Relaxed structures: P63/mmc Dy(0001) on P6/mmm LaZn5(0001)

9 cells of Dy(0001) on 4 of LaZn5(0001), with [2-1-10] along [11-20]; the film is strained by −0.4% and −0.4% in the plane and +0.3% along its normal. The learned potential PET-MAD placed the film on the substrate, for up to three pairs of terminations. DFT then relaxed up to 6 Å on each side of the interface, with the rest of the substrate held and the rest of the film rigid, and the same atoms of each slab alone.

The interface (Dy45La12Zn60), relaxed in r2SCAN+rVV10:
117
Lattice="10.8196 0 0 -5.4098 9.3701 0 0 0 38.4" pbc="T T F"
La 0.001 0.002 7.08
La 5.41 0.002 7.08
Zn 2.709 1.568 7.073
Zn 8.118 1.568 7.073
Zn 0 3.121 7.07
Zn 5.41 3.121 7.07
La -2.704 4.687 7.08
La 2.706 4.687 7.08
Zn 0.004 6.253 7.073
Zn 5.414 6.253 7.073
Zn -2.705 7.806 7.07
Zn 2.705 7.806 7.07
Zn 2.696 0 9.159
Zn 8.106 0 9.159
Zn -1.352 2.342 9.164
Zn 1.349 2.341 9.16
Zn 4.058 2.342 9.164
Zn 6.758 2.341 9.16
Zn -0.009 4.685 9.159
Zn 5.401 4.685 9.159
Zn -4.057 7.027 9.164
Zn -1.356 7.026 9.16
Zn 1.353 7.027 9.164
Zn 4.053 7.026 9.16
La 0 0.002 11.266
La 5.41 0.002 11.266
Zn 2.702 1.559 11.257
Zn 8.112 1.559 11.257
Zn 0.001 3.123 11.256
Zn 5.411 3.123 11.256
La -2.705 4.687 11.266
La 2.705 4.687 11.266
Zn -0.003 6.244 11.257
Zn 5.407 6.244 11.257
Zn -2.704 7.808 11.256
Zn 2.706 7.808 11.256
Zn 1.327 2.303 13.345
Zn 4.078 2.309 13.339
Zn -0.042 4.687 13.343
Zn 5.45 4.686 13.341
Zn 1.331 7.064 13.343
Zn 4.08 7.07 13.347
Zn 8.111 0.026 13.383
Zn 6.785 2.33 13.381
Zn 9.442 2.333 13.379
Zn -4.034 7.037 13.382
Zn -1.374 7.041 13.382
Zn -2.701 9.344 13.38
La 2.703 4.686 15.183
Zn 2.699 1.501 15.406
Zn -0.052 3.088 15.412
Zn 5.461 3.097 15.407
Zn -0.05 6.279 15.411
Zn 5.457 6.283 15.413
Zn 2.711 7.87 15.419
La 0.002 0.001 15.625
La 5.411 0.004 15.606
Zn 8.115 1.566 15.599
La -2.706 4.687 15.605
Zn -2.7 7.81 15.605
Zn 1.471 2.542 17.401
Zn 3.948 2.528 17.404
Zn 0.216 4.685 17.407
Zn 5.193 4.683 17.409
Zn 1.457 6.838 17.413
Zn 3.943 6.825 17.411
Zn 2.718 0.118 17.738
Zn -1.263 2.412 17.745
Zn -1.258 6.977 17.749
Zn 6.676 6.967 17.74
Zn 2.695 9.271 17.747
Zn 6.662 2.405 17.752
Dy 2.705 4.701 19.479
Dy 0.886 1.56 20.006
Dy 4.521 1.569 20.019
Dy -0.928 4.715 20.01
Dy 6.337 4.71 20.015
Dy 0.884 7.858 20.006
Dy 4.526 7.865 19.997
Dy 8.113 1.584 20.219
Dy -2.712 7.834 20.222
Dy 0.906 5.751 22.746
Dy 2.686 2.666 22.751
Dy -2.722 5.734 22.843
Dy 4.468 5.752 22.75
Dy -4.557 8.904 22.829
Dy -0.893 8.901 22.841
Dy -0.892 2.648 22.871
Dy 6.273 2.652 22.87
Dy 2.693 8.858 22.871
Dy 0.887 1.597 25.591
Dy 4.494 1.597 25.591
Dy 8.101 1.597 25.591
Dy -0.916 4.72 25.591
Dy 2.691 4.72 25.591
Dy 6.297 4.72 25.591
Dy -2.719 7.843 25.591
Dy 0.887 7.843 25.591
Dy 4.494 7.843 25.591
Dy -0.915 2.635 28.459
Dy 2.691 2.635 28.459
Dy 6.298 2.635 28.459
Dy -2.719 5.758 28.459
Dy 0.888 5.758 28.459
Dy 4.494 5.758 28.459
Dy -4.522 8.882 28.459
Dy -0.915 8.882 28.459
Dy 2.691 8.882 28.459
Dy 0.888 1.584 31.211
Dy 4.494 1.584 31.211
Dy 8.101 1.584 31.211
Dy -0.916 4.707 31.211
Dy 2.691 4.707 31.211
Dy 6.297 4.707 31.211
Dy -2.719 7.831 31.211
Dy 0.888 7.831 31.211
Dy 4.494 7.831 31.211

The strained slab of P63/mmc Dy(0001) alone (Dy45), relaxed in r2SCAN+rVV10:
45
Lattice="10.8196 0 0 -5.4098 9.3701 0 0 0 25.6" pbc="T T F"
Dy 0.923 1.581 7.26
Dy 4.529 1.581 7.259
Dy 8.135 1.582 7.262
Dy -0.881 4.705 7.258
Dy 2.726 4.705 7.261
Dy 6.332 4.705 7.261
Dy -2.684 7.828 7.261
Dy 0.922 7.828 7.259
Dy 4.529 7.828 7.26
Dy -0.907 2.64 9.986
Dy 2.7 2.641 9.987
Dy 6.306 2.64 9.987
Dy -2.71 5.764 9.987
Dy 0.897 5.764 9.986
Dy 4.503 5.764 9.987
Dy -4.513 8.887 9.987
Dy -0.906 8.887 9.987
Dy 2.7 8.887 9.987
Dy 0.894 1.603 12.806
Dy 4.501 1.603 12.806
Dy 8.107 1.603 12.806
Dy -0.909 4.726 12.806
Dy 2.698 4.726 12.806
Dy 6.304 4.726 12.806
Dy -2.712 7.85 12.806
Dy 0.894 7.85 12.806
Dy 4.501 7.85 12.806
Dy -0.908 2.641 15.675
Dy 2.698 2.641 15.675
Dy 6.305 2.641 15.675
Dy -2.712 5.765 15.675
Dy 0.895 5.765 15.675
Dy 4.501 5.765 15.675
Dy -4.515 8.888 15.675
Dy -0.908 8.888 15.675
Dy 2.698 8.888 15.675
Dy 0.894 1.59 18.426
Dy 4.501 1.59 18.426
Dy 8.108 1.59 18.426
Dy -0.909 4.714 18.426
Dy 2.698 4.714 18.426
Dy 6.304 4.714 18.426
Dy -2.712 7.837 18.426
Dy 0.895 7.837 18.426
Dy 4.501 7.837 18.426

The interface (Dy45La12Zn60), relaxed in r2SCAN+rVV10:
117
Lattice="10.8196 0 0 -5.4098 9.3701 0 0 0 38.4" pbc="T T F"
Zn 1.353 2.348 6.882
Zn 4.053 2.34 6.883
Zn 6.762 2.348 6.882
Zn 9.463 2.34 6.883
Zn 0 4.683 6.884
Zn 5.41 4.683 6.884
Zn -1.352 7.034 6.882
Zn 1.348 7.025 6.883
Zn 4.057 7.034 6.882
Zn 6.758 7.025 6.883
Zn -2.705 9.368 6.884
Zn 2.705 9.368 6.884
La 0.001 0.001 8.973
La 5.411 0.001 8.973
Zn 2.703 1.562 9.049
Zn 8.112 1.562 9.049
Zn 0.001 3.123 9.048
Zn 5.411 3.123 9.048
La -2.704 4.686 8.973
La 2.706 4.686 8.973
Zn -0.002 6.247 9.049
Zn 5.407 6.247 9.049
Zn -2.704 7.808 9.048
Zn 2.706 7.808 9.048
Zn 2.705 0 11.094
Zn 8.115 0 11.094
Zn -1.351 2.341 11.095
Zn 1.353 2.344 11.096
Zn 4.059 2.341 11.095
Zn 6.763 2.344 11.096
Zn 0 4.685 11.094
Zn 5.41 4.685 11.094
Zn -4.056 7.026 11.095
Zn -1.352 7.029 11.096
Zn 1.354 7.026 11.095
Zn 4.058 7.029 11.096
La 0 0.001 13.189
Zn 2.697 1.585 13.194
Zn 8.106 1.567 13.198
Zn 0.029 3.128 13.194
Zn 5.402 3.128 13.191
La -2.704 4.684 13.185
La 2.709 4.683 13.205
Zn 0.015 6.237 13.188
Zn 5.385 6.243 13.193
Zn -2.699 7.806 13.195
Zn 2.716 7.781 13.193
La 0.002 9.369 13.185
Zn -1.303 6.997 15.248
Zn 2.711 0.052 15.259
Zn -1.295 2.364 15.257
Zn 6.718 2.365 15.274
Zn 0.008 4.682 15.344
Zn 1.357 7.024 15.344
Zn 6.72 6.995 15.253
Zn 2.712 9.308 15.251
Zn 1.355 2.338 15.363
Zn 4.054 2.352 15.355
Zn 5.401 4.681 15.353
Zn 4.065 7.032 15.361
La 5.396 0.018 17.204
Zn 8.15 1.522 17.242
La 2.704 4.693 17.202
La 8.1 4.668 17.2
Zn -2.665 7.768 17.239
La -5.368 9.356 17.225
Zn 0 3.156 17.639
Zn -0.005 6.258 17.616
Zn 5.389 6.279 17.639
Zn 2.684 7.804 17.633
Zn 2.675 1.577 17.651
Zn 5.408 3.132 17.655
Dy 7.971 1.693 20.096
Dy -2.827 7.923 20.104
Dy 0.812 1.742 20.203
Dy 4.368 1.734 20.194
Dy -0.931 4.789 20.18
Dy 6.126 4.783 20.19
Dy 0.837 7.838 20.18
Dy 4.338 7.851 20.198
Dy 2.559 4.814 20.488
Dy -2.834 5.845 22.937
Dy -4.64 8.965 22.946
Dy -1.033 8.963 22.937
Dy -1.045 2.72 22.961
Dy 2.576 2.7 23.015
Dy 6.187 2.718 22.959
Dy 0.751 5.855 23.008
Dy 4.396 5.853 23.014
Dy 2.568 8.978 22.958
Dy 0.774 1.676 25.761
Dy 4.38 1.676 25.761
Dy 7.987 1.676 25.761
Dy -1.029 4.799 25.761
Dy 2.577 4.799 25.761
Dy 6.184 4.799 25.761
Dy -2.833 7.923 25.761
Dy 0.774 7.923 25.761
Dy 4.38 7.923 25.761
Dy -1.029 2.714 28.629
Dy 2.578 2.714 28.629
Dy 6.184 2.714 28.629
Dy -2.832 5.838 28.629
Dy 0.774 5.838 28.629
Dy 4.381 5.838 28.629
Dy -4.636 8.961 28.629
Dy -1.029 8.961 28.629
Dy 2.577 8.961 28.629
Dy 0.774 1.663 31.381
Dy 4.38 1.663 31.381
Dy 7.987 1.663 31.381
Dy -1.029 4.787 31.381
Dy 2.577 4.787 31.381
Dy 6.184 4.787 31.381
Dy -2.833 7.91 31.381
Dy 0.774 7.91 31.381
Dy 4.38 7.91 31.381
